Relaxed structures: HgI2 on MoSi2N4

In the stack, the two sheets are strained by up to about 3% to share a cell.

The stack (Hg6I12Mo15N60Si30), relaxed in r2SCAN+rVV10:
123
Lattice="8.6961 0 0 -4.348 12.8015 0 0 0 28.045" pbc="T T F"
N 0.001 1.715 7.017
N 2.899 1.715 7.017
N 5.798 1.715 7.017
N -1.448 4.276 7.017
N 1.451 4.276 7.017
N 4.349 4.276 7.017
N 0 6.836 7.018
N 2.899 6.836 7.018
N 5.797 6.836 7.018
N -1.45 9.396 7.018
N 1.448 9.396 7.018
N 4.347 9.396 7.018
N -2.9 11.957 7.018
N -0.001 11.957 7.018
N 2.898 11.957 7.017
Si 1.45 0.853 7.501
Si 4.348 0.853 7.501
Si 7.247 0.853 7.501
Si 0.001 3.414 7.5
Si 2.9 3.414 7.5
Si 5.799 3.414 7.5
Si -1.449 5.974 7.502
Si 1.449 5.974 7.502
Si 4.348 5.974 7.502
Si -2.899 8.534 7.501
Si -0.001 8.534 7.501
Si 2.898 8.534 7.502
Si -1.45 11.095 7.501
Si 1.448 11.095 7.501
Si 4.347 11.095 7.501
N 1.45 0.849 9.239
N 4.348 0.849 9.239
N 7.247 0.849 9.239
N 0 3.409 9.239
N 2.899 3.409 9.239
N 5.798 3.409 9.239
N -1.449 5.969 9.24
N 1.45 5.969 9.24
N 4.348 5.969 9.24
N 0 8.529 9.24
N 2.898 8.529 9.24
N 5.797 8.529 9.24
N -1.45 11.09 9.24
N 1.449 11.09 9.24
N 4.347 11.09 9.24
Mo 1.45 2.553 10.479
Mo 4.348 2.553 10.479
Mo 7.247 2.553 10.479
Mo 0 5.113 10.479
Mo 2.899 5.112 10.479
Mo 5.798 5.112 10.479
Mo -1.45 7.673 10.479
Mo 1.449 7.673 10.479
Mo 4.348 7.673 10.48
Mo -2.899 10.233 10.479
Mo -0.001 10.234 10.479
Mo 2.898 10.233 10.479
Mo -1.449 12.794 10.479
Mo 1.449 12.794 10.479
Mo 4.348 12.794 10.479
N 1.45 0.848 11.717
N 4.348 0.849 11.717
N 7.246 0.848 11.717
N 0 3.41 11.719
N 2.899 3.409 11.721
N 5.798 3.41 11.72
N -1.449 5.968 11.718
N 1.45 5.968 11.718
N 4.348 5.969 11.719
N -0.001 8.531 11.717
N 2.898 8.53 11.719
N 5.797 8.53 11.718
N -1.45 11.089 11.719
N 1.449 11.09 11.719
N 4.347 11.09 11.719
Si 1.45 0.853 13.454
Si 4.348 0.854 13.454
Si 7.246 0.852 13.454
Si 0.001 3.414 13.457
Si 2.9 3.414 13.46
Si 5.8 3.414 13.458
Si -1.449 5.974 13.455
Si 1.45 5.974 13.456
Si 4.348 5.975 13.457
Si -2.898 8.535 13.456
Si 0 8.536 13.455
Si 2.898 8.534 13.458
Si -1.451 11.095 13.459
Si 1.448 11.095 13.458
Si 4.346 11.095 13.458
N 0 1.714 13.93
N 2.899 1.715 13.939
N 5.798 1.714 13.935
N -1.448 4.276 13.944
N 1.45 4.276 13.944
N 4.35 4.276 13.943
N 0 6.837 13.928
N 2.898 6.836 13.938
N 5.798 6.837 13.933
N -1.449 9.396 13.944
N 1.449 9.396 13.942
N 4.348 9.395 13.94
N -2.9 11.958 13.939
N -0.002 11.959 13.936
N 2.897 11.957 13.942
I 0.31 2.307 17.425
I 4.657 2.306 17.423
I 0.31 6.568 17.428
I 4.658 6.569 17.426
I 0.309 10.836 17.423
I 4.658 10.839 17.423
Hg 0.31 0.169 19.263
Hg 4.658 0.171 19.263
Hg 0.312 4.434 19.265
Hg 4.658 4.434 19.265
Hg 0.312 8.706 19.264
Hg 4.658 8.705 19.264
I 2.484 0.171 21.055
I 6.832 0.171 21.055
I 2.485 4.438 21.057
I 6.832 4.438 21.056
I -1.865 8.705 21.055
I 2.485 8.705 21.056
